Relaxed structures: P42/mnm RuO2(110) on I4/mmm Pa(101)

2 cells of RuO2(110) on 4 of Pa(101), with [001] along [1-1-1]; the film is strained by +2.6% and −2.2% in the plane and −0.5% along its normal. The learned potential PET-MAD placed the film on the substrate, for up to three pairs of terminations. DFT then relaxed up to 6 Å on each side of the interface, with the rest of the substrate held and the rest of the film rigid, and the same atoms of each slab alone.

The strained slab of P42/mnm RuO2(110) alone (32 O and 16 Ru atoms), relaxed in r2SCAN+rVV10:
48
Lattice="3.1901 0 0 -0.0195 12.3602 0 0 0 25.6" pbc="T T F"
O 0.958 1.335 6.944
O 0.949 7.515 6.944
Ru 2.553 1.335 7.996
Ru 2.544 7.515 7.996
O 2.549 3.261 8.072
O 2.547 5.59 8.072
O 2.539 9.441 8.073
O 2.538 11.77 8.072
Ru 0.953 4.425 8.202
Ru 0.943 10.605 8.202
O 0.958 1.336 9.292
O 0.948 7.516 9.291
O 0.953 4.424 10.061
O 0.943 10.604 10.061
O 2.554 0.153 11.219
Ru 0.958 1.334 11.21
O 2.552 2.515 11.219
Ru 2.548 4.424 11.249
O 2.544 6.333 11.219
Ru 0.948 7.514 11.21
O 2.543 8.696 11.219
Ru 2.538 10.605 11.249
O 0.953 4.425 12.441
O 0.943 10.606 12.441
O 0.958 1.334 13.159
O 0.948 7.514 13.159
Ru 2.553 1.336 14.361
O 2.551 3.248 14.373
Ru 0.955 4.427 14.385
O 2.55 5.604 14.372
Ru 2.543 7.516 14.361
O 2.542 9.428 14.373
Ru 0.945 10.608 14.385
O 2.54 11.784 14.372
O 0.957 1.334 15.553
O 0.947 7.514 15.553
O 0.957 4.425 16.319
O 0.947 10.605 16.319
Ru 0.961 1.336 17.425
Ru 0.951 7.516 17.425
O 2.555 0.177 17.562
O 2.555 2.496 17.56
Ru 2.549 4.425 17.594
O 2.545 6.357 17.562
O 2.545 8.676 17.56
Ru 2.539 10.605 17.594
O 0.952 4.427 18.666
O 0.942 10.608 18.666
